Relaxed structures: Fm-3m LiF(100) on Pca21 Bi2MoO6(100)

12 cells of LiF(100) on 1 of Bi2MoO6(100), with [011] along [001]; the film is strained by −2.4% and −3.8% in the plane and +2.5% along its normal. The learned potential PET-MAD placed the film on the substrate, for up to three pairs of terminations. DFT then relaxed up to 6 Å on each side of the interface, with the rest of the substrate held and the rest of the film rigid, and the same atoms of each slab alone.

The interface (28 Bi, 108 F, 108 Li, 14 Mo and 84 O atoms), relaxed in r2SCAN+rVV10:
342
Lattice="5.4732 0 0 0 16.1837 0 0 0 51.2" pbc="T T F"
O 1.388 3.936 6.813
O 3.586 8.004 6.894
O 0.902 16.088 6.926
O 0.733 13.334 7.23
O 3.848 11.896 7.276
O 3.807 5.182 7.507
Bi 5.079 6.893 7.722
Bi 2.241 14.816 7.793
Mo 2.512 4.048 8.093
Mo 5.298 12.094 8.18
Bi 0.128 1.257 8.384
O 2.944 2.339 8.43
Bi 2.868 9.384 8.388
O 0.443 10.417 8.356
O 1.526 4.748 9.413
O 1.915 12.646 9.431
O 4.346 7.994 9.474
O 1.549 16.076 9.495
O 1.623 8.059 9.594
O 4.31 16.15 9.55
O 4.697 12.695 9.756
O 4.221 4.329 9.971
O 0.606 2.365 10.472
O 3.387 10.49 10.467
Bi 2.805 1.182 10.812
Bi 0.122 9.237 10.851
Mo 2.813 12.214 10.88
Mo 0.114 4.093 11.008
Bi 2.712 6.739 11.05
Bi 5.445 14.879 11.08
O 0.562 5.871 11.426
O 3.238 13.934 11.423
O 1.498 11.825 11.998
O 2.051 3.772 12.087
O 1.563 0.031 12.25
O 4.346 8.113 12.253
O 4.282 0.02 12.372
O 1.613 8.12 12.361
O 4.769 3.781 12.56
O 4.203 11.854 12.657
O 0.512 13.889 13.318
O 3.339 5.826 13.388
Mo 2.839 4.055 13.643
Bi 0.076 6.828 13.595
Bi 2.755 14.916 13.577
Mo 0.102 12.129 13.738
Bi 0.018 1.268 13.804
Bi 2.813 9.356 13.785
O 0.602 10.358 13.993
O 3.249 2.294 14.062
O 1.467 4.33 14.723
O 2.032 12.403 14.82
O 4.35 8.064 15.019
O 1.545 16.163 15.008
O 1.613 8.064 15.098
O 4.282 16.163 15.109
O 4.769 12.403 15.297
O 4.203 4.33 15.394
O 0.512 2.294 16.055
O 3.339 10.358 16.125
Bi 2.755 1.268 16.314
Bi 0.076 9.356 16.332
Mo 2.839 12.129 16.38
Mo 0.102 4.055 16.475
Bi 2.813 6.828 16.523
Bi 0.018 14.916 16.541
O 0.602 5.826 16.73
O 3.249 13.889 16.799
O 1.467 11.854 17.46
O 2.032 3.781 17.557
O 1.545 0.02 17.745
O 4.282 0.02 17.846
O 1.613 8.12 17.835
O 4.35 8.12 17.757
O 4.769 3.781 18.035
O 4.203 11.854 18.131
O 0.512 13.889 18.793
O 3.339 5.826 18.862
Mo 2.839 4.055 19.117
Bi 0.076 6.828 19.069
Bi 2.755 14.916 19.051
Mo 0.102 12.129 19.212
Bi 0.018 1.268 19.278
Bi 2.813 9.356 19.26
O 3.249 2.294 19.537
O 0.602 10.358 19.467
O 1.467 4.33 20.198
O 2.032 12.403 20.294
O 4.34 8.034 20.512
O 1.538 16.142 20.509
O 1.61 8.062 20.577
O 4.303 16.154 20.592
O 4.776 12.41 20.762
O 4.216 4.364 20.889
O 0.503 2.267 21.446
O 3.323 10.314 21.427
Bi 2.733 1.31 21.78
Bi 0.011 9.427 21.769
Mo 2.871 12.08 21.842
Mo 0.046 3.957 22.003
Bi 2.846 6.951 22.024
Bi 0.065 15.039 22.051
O 0.647 5.642 22.431
O 3.311 13.787 22.393
O 1.643 11.709 23.049
O 1.569 0.07 23.268
O 4.273 0.126 23.307
O 1.912 3.397 23.259
O 1.577 8.202 23.303
O 4.336 8.162 23.256
O 4.587 3.495 23.449
O 4.45 11.442 23.363
O 2.929 5.873 24.5
Bi 0.183 7.013 24.473
O 5.46 13.977 24.502
Bi 2.904 15.115 24.488
Mo 2.467 4.177 24.768
Mo 5.103 12.262 24.796
Bi 5.005 1.712 25.12
Bi 2.258 9.778 25.06
O 1.007 4.225 25.691
O 0.942 11.398 25.688
O 3.433 0.527 25.768
O 3.612 3.249 25.821
O 0.701 8.633 25.754
O 3.734 12.221 25.847
F 2.516 9.911 27.375
F 5.23 1.829 27.473
Li 3.633 0.451 27.736
Li 0.898 8.54 27.718
Li 3.693 3.248 27.879
Li 0.972 11.353 27.876
Li 3.776 11.391 27.897
Li 1.03 3.27 28.011
F 5.062 7.21 28.002
F 2.349 7.271 28.021
F 2.329 15.299 28.029
F 5.089 15.362 28.041
Li 1.026 0.487 28.148
F 2.373 1.867 28.11
F 5.081 4.536 28.139
F 2.371 4.591 28.12
Li 0.98 5.883 28.129
Li 3.768 8.583 28.122
F 5.124 9.975 28.072
F 5.127 12.689 28.124
Li 3.718 5.896 28.164
F 2.346 12.627 28.154
Li 0.989 13.995 28.187
Li 3.723 13.982 28.154
Li 2.383 1.866 30.05
Li 5.118 9.965 30.025
F 0.971 0.528 30.081
F 3.739 0.522 30.122
F 0.972 3.183 30.091
F 3.743 3.191 30.126
Li 2.363 4.538 30.1
Li 5.085 4.541 30.088
F 0.985 5.912 30.112
F 3.722 5.927 30.123
Li 2.335 7.271 30.065
Li 5.108 7.272 30.102
F 1.003 8.619 30.101
F 3.709 8.624 30.054
F 1.011 11.278 30.119
F 3.715 11.272 30.099
Li 2.357 12.626 30.094
Li 5.101 12.623 30.101
F 0.989 14.014 30.137
F 3.726 14 30.123
Li 2.373 15.361 30.117
Li 5.074 15.36 30.084
Li 5.077 1.861 30.262
Li 2.349 9.956 30.265
F 2.354 4.558 32.142
F 5.094 4.556 32.148
Li 0.988 5.907 32.137
Li 3.722 5.909 32.133
F 2.357 7.263 32.145
F 5.091 7.259 32.139
Li 0.979 8.599 32.149
Li 3.736 11.303 32.148
F 5.093 12.646 32.146
Li 0.987 13.998 32.138
Li 3.726 13.996 32.143
F 2.355 15.349 32.147
Li 0.995 0.506 32.166
Li 3.716 0.506 32.154
F 2.353 1.859 32.153
F 5.096 1.859 32.171
Li 0.996 3.213 32.151
Li 3.716 3.215 32.154
Li 3.733 8.598 32.165
F 2.36 9.947 32.169
F 5.091 9.947 32.151
Li 0.979 11.304 32.154
F 2.358 12.644 32.151
F 5.093 15.352 32.153
F 0.987 0.511 34.185
F 3.724 0.511 34.185
Li 2.355 1.859 34.185
Li 5.092 1.859 34.185
F 0.987 3.208 34.185
F 3.724 3.208 34.185
Li 2.355 4.557 34.185
Li 5.092 4.557 34.185
F 0.987 5.905 34.185
F 3.724 5.905 34.185
Li 2.355 7.254 34.185
Li 5.092 7.254 34.185
F 0.987 8.603 34.185
F 3.724 8.603 34.185
Li 2.355 9.951 34.185
Li 5.092 9.951 34.185
F 0.987 11.3 34.185
F 3.724 11.3 34.185
Li 2.355 12.649 34.185
Li 5.092 12.649 34.185
F 0.987 13.997 34.185
F 3.724 13.997 34.185
Li 2.355 15.346 34.185
Li 5.092 15.346 34.185
Li 0.987 0.511 36.218
Li 3.724 0.511 36.218
F 2.355 1.859 36.218
F 5.092 1.859 36.218
Li 0.987 3.208 36.218
Li 3.724 3.208 36.218
F 2.355 4.557 36.218
F 5.092 4.557 36.218
Li 0.987 5.905 36.218
Li 3.724 5.905 36.218
F 2.355 7.254 36.218
F 5.092 7.254 36.218
Li 0.987 8.603 36.218
Li 3.724 8.603 36.218
F 2.355 9.951 36.218
F 5.092 9.951 36.218
Li 0.987 11.3 36.218
Li 3.724 11.3 36.218
F 2.355 12.649 36.218
F 5.092 12.649 36.218
Li 0.987 13.997 36.218
Li 3.724 13.997 36.218
F 2.355 15.346 36.218
F 5.092 15.346 36.218
F 0.987 0.511 38.25
F 3.724 0.511 38.25
Li 2.355 1.859 38.25
Li 5.092 1.859 38.25
F 0.987 3.208 38.25
F 3.724 3.208 38.25
Li 2.355 4.557 38.25
Li 5.092 4.557 38.25
F 0.987 5.905 38.25
F 3.724 5.905 38.25
Li 2.355 7.254 38.25
Li 5.092 7.254 38.25
F 0.987 8.603 38.25
F 3.724 8.603 38.25
Li 2.355 9.951 38.25
Li 5.092 9.951 38.25
F 0.987 11.3 38.25
F 3.724 11.3 38.25
Li 2.355 12.649 38.25
Li 5.092 12.649 38.25
F 0.987 13.997 38.25
F 3.724 13.997 38.25
Li 2.355 15.346 38.25
Li 5.092 15.346 38.25
Li 0.987 0.511 40.282
Li 3.724 0.511 40.282
F 2.355 1.859 40.282
F 5.092 1.859 40.282
Li 0.987 3.208 40.282
Li 3.724 3.208 40.282
F 2.355 4.557 40.282
F 5.092 4.557 40.282
Li 0.987 5.905 40.282
Li 3.724 5.905 40.282
F 2.355 7.254 40.282
F 5.092 7.254 40.282
Li 0.987 8.603 40.282
Li 3.724 8.603 40.282
F 2.355 9.951 40.282
F 5.092 9.951 40.282
Li 0.987 11.3 40.282
Li 3.724 11.3 40.282
F 2.355 12.649 40.282
F 5.092 12.649 40.282
Li 0.987 13.997 40.282
Li 3.724 13.997 40.282
F 2.355 15.346 40.282
F 5.092 15.346 40.282
F 0.99 0.511 42.321
F 3.726 0.511 42.321
Li 2.358 1.859 42.326
Li 5.095 1.859 42.326
F 0.99 3.208 42.321
F 3.726 3.208 42.321
Li 2.358 4.557 42.326
Li 5.095 4.557 42.326
F 0.99 5.905 42.321
F 3.726 5.905 42.321
Li 2.358 7.254 42.326
Li 5.095 7.254 42.326
F 0.99 8.602 42.321
F 3.726 8.602 42.321
Li 2.358 9.951 42.326
Li 5.095 9.951 42.326
F 0.99 11.3 42.321
F 3.726 11.3 42.321
Li 2.358 12.649 42.326
Li 5.095 12.649 42.326
F 0.99 13.997 42.321
F 3.726 13.997 42.321
Li 2.358 15.346 42.326
Li 5.095 15.346 42.326
Li 0.99 0.508 44.306
Li 3.726 0.508 44.306
Li 0.99 3.205 44.306
Li 3.726 3.205 44.306
Li 0.99 5.902 44.306
Li 3.726 5.902 44.306
Li 0.99 8.6 44.306
Li 3.726 8.6 44.306
Li 0.99 11.297 44.306
Li 3.726 11.297 44.306
Li 0.99 13.994 44.306
Li 3.726 13.994 44.306
F 2.36 1.859 44.389
F 5.096 1.859 44.389
F 2.36 4.557 44.389
F 5.096 4.557 44.389
F 2.36 7.254 44.389
F 5.096 7.254 44.389
F 2.36 9.951 44.389
F 5.096 9.951 44.389
F 2.36 12.648 44.389
F 5.096 12.648 44.389
F 2.36 15.346 44.389
F 5.096 15.346 44.389

The strained slab of Fm-3m LiF(100) alone (108 F and 108 Li atoms), relaxed in r2SCAN+rVV10:
216
Lattice="5.4732 0 0 0 16.1837 0 0 0 30.24" pbc="T T F"
Li 0.977 0.501 7.025
Li 3.714 0.502 7.025
F 2.346 1.851 6.966
F 5.082 1.851 6.966
Li 0.977 3.199 7.025
Li 3.714 3.199 7.025
F 2.346 4.548 6.967
F 5.082 4.548 6.966
Li 0.977 5.896 7.025
Li 3.714 5.896 7.025
F 2.346 7.245 6.966
F 5.082 7.246 6.966
Li 0.977 8.593 7.025
Li 3.714 8.593 7.025
F 2.346 9.943 6.966
F 5.082 9.943 6.966
Li 0.977 11.291 7.025
Li 3.714 11.29 7.024
F 2.346 12.64 6.967
F 5.082 12.64 6.966
Li 0.977 13.988 7.025
Li 3.714 13.988 7.025
F 2.346 15.337 6.966
F 5.082 15.338 6.966
F 0.977 0.503 9.02
F 3.714 0.503 9.02
Li 2.345 1.851 9.009
Li 5.082 1.851 9.008
F 0.977 3.2 9.02
F 3.714 3.2 9.021
Li 2.344 4.549 9.006
Li 5.082 4.549 9.014
F 0.977 5.898 9.02
F 3.714 5.897 9.021
Li 2.345 7.246 9.009
Li 5.081 7.246 9.008
F 0.977 8.595 9.02
F 3.714 8.595 9.02
Li 2.345 9.943 9.008
Li 5.081 9.943 9.009
F 0.977 11.292 9.02
F 3.713 11.292 9.02
Li 2.345 12.64 9.009
Li 5.081 12.64 9.009
F 0.977 13.989 9.021
F 3.713 13.989 9.021
Li 2.345 15.338 9.01
Li 5.081 15.339 9.01
Li 0.975 0.503 11.056
Li 3.712 0.503 11.056
F 2.345 1.852 11.055
F 5.081 1.852 11.055
Li 0.976 3.2 11.055
Li 3.712 3.2 11.055
F 2.344 4.55 11.055
F 5.081 4.55 11.054
Li 0.976 5.898 11.055
Li 3.711 5.898 11.054
F 2.344 7.247 11.055
F 5.081 7.247 11.055
Li 0.975 8.595 11.055
Li 3.712 8.595 11.055
F 2.344 9.944 11.055
F 5.081 9.944 11.055
Li 0.976 11.293 11.055
Li 3.712 11.292 11.055
F 2.344 12.641 11.055
F 5.081 12.641 11.055
Li 0.976 13.988 11.051
Li 3.712 13.991 11.056
F 2.345 15.339 11.055
F 5.081 15.339 11.055
F 0.975 0.504 13.088
F 3.712 0.504 13.088
Li 2.343 1.853 13.088
Li 5.08 1.853 13.088
F 0.975 3.202 13.088
F 3.712 3.202 13.088
Li 2.343 4.551 13.088
Li 5.08 4.551 13.088
F 0.975 5.899 13.088
F 3.712 5.899 13.088
Li 2.343 7.248 13.088
Li 5.08 7.248 13.088
F 0.975 8.596 13.088
F 3.712 8.596 13.088
Li 2.343 9.945 13.088
Li 5.08 9.945 13.088
F 0.975 11.294 13.088
F 3.712 11.294 13.088
Li 2.343 12.642 13.088
Li 5.08 12.642 13.088
F 0.975 13.991 13.088
F 3.712 13.991 13.088
Li 2.343 15.34 13.088
Li 5.08 15.34 13.088
Li 0.975 0.504 15.12
Li 3.712 0.504 15.12
F 2.343 1.853 15.12
F 5.08 1.853 15.12
Li 0.975 3.202 15.12
Li 3.712 3.202 15.12
F 2.343 4.551 15.12
F 5.08 4.551 15.12
Li 0.975 5.899 15.12
Li 3.712 5.899 15.12
F 2.343 7.248 15.12
F 5.08 7.248 15.12
Li 0.975 8.596 15.12
Li 3.712 8.596 15.12
F 2.343 9.945 15.12
F 5.08 9.945 15.12
Li 0.975 11.294 15.12
Li 3.712 11.294 15.12
F 2.343 12.642 15.12
F 5.08 12.642 15.12
Li 0.975 13.991 15.12
Li 3.712 13.991 15.12
F 2.343 15.34 15.12
F 5.08 15.34 15.12
F 0.975 0.504 17.152
F 3.712 0.504 17.152
Li 2.343 1.853 17.152
Li 5.08 1.853 17.152
F 0.975 3.202 17.152
F 3.712 3.202 17.152
Li 2.343 4.551 17.152
Li 5.08 4.551 17.152
F 0.975 5.899 17.152
F 3.712 5.899 17.152
Li 2.343 7.248 17.152
Li 5.08 7.248 17.152
F 0.975 8.596 17.152
F 3.712 8.596 17.152
Li 2.343 9.945 17.152
Li 5.08 9.945 17.152
F 0.975 11.294 17.152
F 3.712 11.294 17.152
Li 2.343 12.642 17.152
Li 5.08 12.642 17.152
F 0.975 13.991 17.152
F 3.712 13.991 17.152
Li 2.343 15.34 17.152
Li 5.08 15.34 17.152
Li 0.975 0.504 19.184
Li 3.712 0.504 19.184
F 2.343 1.853 19.184
F 5.08 1.853 19.184
Li 0.975 3.202 19.184
Li 3.712 3.202 19.184
F 2.343 4.551 19.184
F 5.08 4.551 19.184
Li 0.975 5.899 19.184
Li 3.712 5.899 19.184
F 2.343 7.248 19.184
F 5.08 7.248 19.184
Li 0.975 8.596 19.184
Li 3.712 8.596 19.184
F 2.343 9.945 19.184
F 5.08 9.945 19.184
Li 0.975 11.294 19.184
Li 3.712 11.294 19.184
F 2.343 12.642 19.184
F 5.08 12.642 19.184
Li 0.975 13.991 19.184
Li 3.712 13.991 19.184
F 2.343 15.34 19.184
F 5.08 15.34 19.184
F 0.978 0.504 21.224
F 3.714 0.504 21.224
Li 2.346 1.853 21.229
Li 5.083 1.853 21.229
F 0.978 3.202 21.224
F 3.714 3.202 21.224
Li 2.346 4.551 21.229
Li 5.083 4.551 21.229
F 0.978 5.899 21.224
F 3.714 5.899 21.224
Li 2.346 7.248 21.229
Li 5.083 7.248 21.229
F 0.978 8.596 21.224
F 3.714 8.596 21.224
Li 2.346 9.945 21.229
Li 5.083 9.945 21.229
F 0.978 11.293 21.224
F 3.714 11.293 21.224
Li 2.346 12.642 21.229
Li 5.083 12.642 21.229
F 0.978 13.991 21.224
F 3.714 13.991 21.224
Li 2.346 15.34 21.229
Li 5.083 15.34 21.229
Li 0.977 0.502 23.209
Li 3.714 0.502 23.209
Li 0.977 3.199 23.209
Li 3.714 3.199 23.209
Li 0.977 5.896 23.209
Li 3.714 5.896 23.209
Li 0.977 8.594 23.209
Li 3.714 8.594 23.209
Li 0.977 11.291 23.209
Li 3.714 11.291 23.209
Li 0.977 13.988 23.209
Li 3.714 13.988 23.209
F 2.348 1.853 23.291
F 5.084 1.853 23.291
F 2.348 4.55 23.291
F 5.084 4.55 23.291
F 2.348 7.248 23.291
F 5.084 7.248 23.291
F 2.348 9.945 23.291
F 5.084 9.945 23.291
F 2.348 12.642 23.291
F 5.084 12.642 23.291
F 2.348 15.339 23.291
F 5.084 15.339 23.291

The interface (28 Bi, 108 F, 108 Li, 14 Mo and 84 O atoms), relaxed in r2SCAN+rVV10:
342
Lattice="5.4732 0 0 0 16.1837 0 0 0 51.2" pbc="T T F"
O 1.624 3.781 6.841
O 3.43 8.178 6.948
O 3.705 16.052 7.039
O 3.981 12.137 7.22
O 0.824 13.597 7.522
O 3.804 5.355 7.551
Bi 5.026 7.144 7.681
Bi 5.065 1.064 8.084
O 0.509 10.443 8.108
Mo 2.658 4.096 8.153
Mo 5.419 12.181 8.172
Bi 2.826 14.689 8.37
O 3.338 2.436 8.549
Bi 2.803 9.565 8.456
O 1.557 4.737 9.388
O 1.487 16.095 9.372
O 4.358 8.046 9.501
O 1.954 12.257 9.481
O 1.628 8.136 9.593
O 4.222 16.116 9.69
O 4.722 12.564 9.801
O 4.208 4.489 10.038
O 0.53 2.418 10.407
O 3.418 10.359 10.693
Bi 2.562 1.271 10.768
Bi 0.109 9.263 10.905
Mo 0.1 4.115 11.037
Bi 2.722 6.794 11.035
Mo 2.841 12.104 10.98
Bi 5.439 14.885 11.15
O 3.192 13.905 11.358
O 0.62 5.869 11.452
O 2.038 3.732 12.122
O 1.507 11.815 12.106
O 1.528 0.029 12.265
O 4.361 8.111 12.287
O 4.282 0.02 12.405
O 1.613 8.12 12.393
O 4.769 3.781 12.593
O 4.203 11.854 12.69
O 3.339 5.826 13.42
O 0.512 13.889 13.351
Bi 0.076 6.828 13.628
Bi 2.755 14.916 13.609
Mo 2.839 4.055 13.675
Bi 0.018 1.268 13.836
Bi 2.813 9.356 13.818
Mo 0.102 12.129 13.77
O 0.602 10.358 14.025
O 3.249 2.294 14.095
O 1.467 4.33 14.756
O 2.032 12.403 14.852
O 1.545 16.163 15.041
O 1.613 8.064 15.131
O 4.35 8.064 15.052
O 4.282 16.163 15.142
O 4.769 12.403 15.33
O 4.203 4.33 15.427
O 0.512 2.294 16.088
O 3.339 10.358 16.157
Bi 2.755 1.268 16.346
Bi 0.076 9.356 16.365
Mo 2.839 12.129 16.412
Mo 0.102 4.055 16.507
Bi 2.813 6.828 16.555
Bi 0.018 14.916 16.573
O 0.602 5.826 16.762
O 3.249 13.889 16.832
O 1.467 11.854 17.493
O 2.032 3.781 17.59
O 1.545 0.02 17.778
O 4.35 8.12 17.789
O 4.282 0.02 17.879
O 1.613 8.12 17.868
O 4.769 3.781 18.067
O 4.203 11.854 18.164
O 0.512 13.889 18.825
O 3.339 5.826 18.895
Mo 2.839 4.055 19.149
Bi 0.076 6.828 19.102
Bi 2.755 14.916 19.083
Mo 0.102 12.129 19.245
Bi 0.018 1.268 19.311
Bi 2.813 9.356 19.292
O 0.602 10.358 19.499
O 3.249 2.294 19.569
O 1.467 4.33 20.23
O 2.032 12.403 20.327
O 4.346 8.022 20.547
O 1.508 16.151 20.504
O 1.633 8.055 20.607
O 4.246 16.161 20.636
O 4.234 4.388 20.823
O 4.77 12.441 20.791
O 3.363 10.305 21.447
O 0.419 2.285 21.573
Bi 2.707 1.295 21.78
Mo 0.09 4.085 21.946
Bi 5.456 9.39 21.854
Mo 2.852 12.061 21.886
Bi 2.833 6.916 22.016
Bi 5.366 14.98 22.103
O 0.686 5.825 22.254
O 3.282 13.735 22.508
O 1.582 11.602 23.005
O 1.995 3.596 23.119
O 1.477 0.091 23.208
O 4.676 3.936 23.443
O 1.595 8.129 23.37
O 4.334 8.104 23.359
O 4.409 11.433 23.425
O 4.21 0.13 23.459
O 0.664 13.796 24.336
Bi 0.139 6.762 24.443
Bi 0.047 1.552 24.483
Mo 5.304 12.227 24.731
Mo 2.643 3.964 24.772
O 3.147 5.678 24.87
Bi 2.35 15.166 24.901
Bi 2.277 9.399 25.127
O 3.575 2.562 25.454
O 0.844 11.054 25.637
O 1.16 3.908 25.662
O 0.881 0.159 25.808
O 4.04 12.727 25.781
O 0.784 8.227 25.854
F 2.531 9.508 27.493
F 2.445 14.816 27.495
Li 0.98 0.082 27.745
Li 0.957 8.064 27.808
Li 3.823 13.461 27.828
Li 3.756 2.715 27.886
F 2.398 1.355 28.046
F 5.109 1.399 27.999
Li 1.033 2.749 28.037
F 5.109 6.739 27.989
F 2.401 6.802 28.029
Li 1.02 10.859 27.964
F 5.144 14.843 28.034
Li 3.781 0.035 28.108
F 2.429 4.087 28.067
F 5.12 4.08 28.069
Li 1.033 5.389 28.065
Li 3.763 5.415 28.119
Li 3.81 8.094 28.131
F 5.152 9.489 28.106
Li 3.833 10.867 28.137
F 2.42 12.154 28.086
F 5.189 12.173 28.137
Li 1.063 13.531 28.14
F 3.758 0.004 30.049
Li 2.391 1.378 30.017
Li 5.146 1.377 30.025
Li 5.146 14.869 30.027
F 1.048 0.006 30.076
F 1.032 2.722 30.077
F 3.769 2.712 30.106
Li 2.413 4.054 30.066
Li 5.126 4.054 30.052
F 1.033 5.426 30.078
F 3.77 5.441 30.095
Li 2.385 6.772 30.051
Li 5.157 6.771 30.077
F 1.054 8.135 30.075
F 3.758 8.142 30.06
Li 5.173 9.47 30.061
F 1.072 10.804 30.087
F 3.763 10.796 30.086
Li 2.422 12.176 30.064
Li 5.152 12.182 30.084
F 1.069 13.538 30.082
F 3.764 13.531 30.093
Li 2.41 14.877 30.234
Li 2.394 9.463 30.252
Li 1.028 0.044 32.112
Li 3.783 0.045 32.132
F 2.404 1.368 32.121
F 5.141 1.371 32.116
Li 1.036 2.721 32.103
Li 3.771 2.72 32.097
F 2.402 4.075 32.118
F 5.141 4.075 32.119
Li 1.037 5.411 32.108
Li 3.771 5.413 32.109
F 2.405 6.778 32.119
F 5.142 6.776 32.113
Li 1.031 8.105 32.134
Li 3.782 8.105 32.138
F 2.409 9.467 32.146
F 5.144 9.469 32.119
Li 1.036 10.826 32.131
Li 3.784 10.824 32.135
F 2.409 12.165 32.124
F 5.148 12.165 32.112
Li 1.035 13.52 32.137
Li 3.784 13.518 32.12
F 2.409 14.864 32.142
F 5.143 14.862 32.121
F 1.038 0.028 34.156
F 3.774 0.028 34.156
Li 2.406 1.376 34.156
Li 5.142 1.376 34.156
F 1.038 2.725 34.156
F 3.774 2.725 34.156
Li 2.406 4.073 34.156
Li 5.142 4.073 34.156
F 1.038 5.422 34.156
F 3.774 5.422 34.156
Li 2.406 6.771 34.156
Li 5.142 6.771 34.156
F 1.038 8.119 34.156
F 3.774 8.119 34.156
Li 2.406 9.468 34.156
Li 5.142 9.468 34.156
F 1.038 10.817 34.156
F 3.774 10.817 34.156
Li 2.406 12.165 34.156
Li 5.142 12.165 34.156
F 1.038 13.514 34.156
F 3.774 13.514 34.156
Li 2.406 14.863 34.156
Li 5.142 14.863 34.156
Li 1.038 0.028 36.188
Li 3.774 0.028 36.188
F 2.406 1.376 36.188
F 5.142 1.376 36.188
Li 1.038 2.725 36.188
Li 3.774 2.725 36.188
F 2.406 4.073 36.188
F 5.142 4.073 36.188
Li 1.038 5.422 36.188
Li 3.774 5.422 36.188
F 2.406 6.771 36.188
F 5.142 6.771 36.188
Li 1.038 8.119 36.188
Li 3.774 8.119 36.188
F 2.406 9.468 36.188
F 5.142 9.468 36.188
Li 1.038 10.817 36.188
Li 3.774 10.817 36.188
F 2.406 12.165 36.188
F 5.142 12.165 36.188
Li 1.038 13.514 36.188
Li 3.774 13.514 36.188
F 2.406 14.863 36.188
F 5.142 14.863 36.188
F 1.038 0.028 38.219
F 3.774 0.028 38.219
Li 2.406 1.376 38.219
Li 5.142 1.376 38.219
F 1.038 2.725 38.219
F 3.774 2.725 38.219
Li 2.406 4.073 38.219
Li 5.142 4.073 38.219
F 1.038 5.422 38.219
F 3.774 5.422 38.219
Li 2.406 6.771 38.219
Li 5.142 6.771 38.219
F 1.038 8.119 38.219
F 3.774 8.119 38.219
Li 2.406 9.468 38.219
Li 5.142 9.468 38.219
F 1.038 10.817 38.219
F 3.774 10.817 38.219
Li 2.406 12.165 38.219
Li 5.142 12.165 38.219
F 1.038 13.514 38.219
F 3.774 13.514 38.219
Li 2.406 14.863 38.219
Li 5.142 14.863 38.219
Li 1.038 0.028 40.252
Li 3.774 0.028 40.252
F 2.406 1.376 40.252
F 5.142 1.376 40.252
Li 1.038 2.725 40.252
Li 3.774 2.725 40.252
F 2.406 4.073 40.252
F 5.142 4.073 40.252
Li 1.038 5.422 40.252
Li 3.774 5.422 40.252
F 2.406 6.771 40.252
F 5.142 6.771 40.252
Li 1.038 8.119 40.252
Li 3.774 8.119 40.252
F 2.406 9.468 40.252
F 5.142 9.468 40.252
Li 1.038 10.817 40.252
Li 3.774 10.817 40.252
F 2.406 12.165 40.252
F 5.142 12.165 40.252
Li 1.038 13.514 40.252
Li 3.774 13.514 40.252
F 2.406 14.863 40.252
F 5.142 14.863 40.252
F 1.04 0.027 42.291
F 3.777 0.027 42.291
Li 2.409 1.376 42.296
Li 5.145 1.376 42.296
F 1.04 2.725 42.291
F 3.777 2.725 42.291
Li 2.409 4.074 42.296
Li 5.145 4.074 42.296
F 1.04 5.422 42.291
F 3.777 5.422 42.291
Li 2.409 6.771 42.296
Li 5.145 6.771 42.296
F 1.04 8.119 42.291
F 3.777 8.119 42.291
Li 2.409 9.468 42.296
Li 5.145 9.468 42.296
F 1.04 10.817 42.291
F 3.777 10.817 42.291
Li 2.409 12.165 42.296
Li 5.145 12.165 42.296
F 1.04 13.514 42.291
F 3.777 13.514 42.291
Li 2.409 14.863 42.296
Li 5.145 14.863 42.296
Li 1.04 0.025 44.276
Li 3.776 0.025 44.276
Li 1.04 2.722 44.276
Li 3.776 2.722 44.276
Li 1.04 5.419 44.276
Li 3.776 5.419 44.276
Li 1.04 8.117 44.276
Li 3.776 8.117 44.276
Li 1.04 10.814 44.276
Li 3.776 10.814 44.276
Li 1.04 13.511 44.276
Li 3.776 13.511 44.276
F 2.41 1.376 44.359
F 5.147 1.376 44.359
F 2.41 4.073 44.359
F 5.147 4.073 44.359
F 2.41 6.771 44.359
F 5.147 6.771 44.359
F 2.41 9.468 44.359
F 5.147 9.468 44.359
F 2.41 12.165 44.359
F 5.147 12.165 44.359
F 2.41 14.863 44.359
F 5.147 14.863 44.359
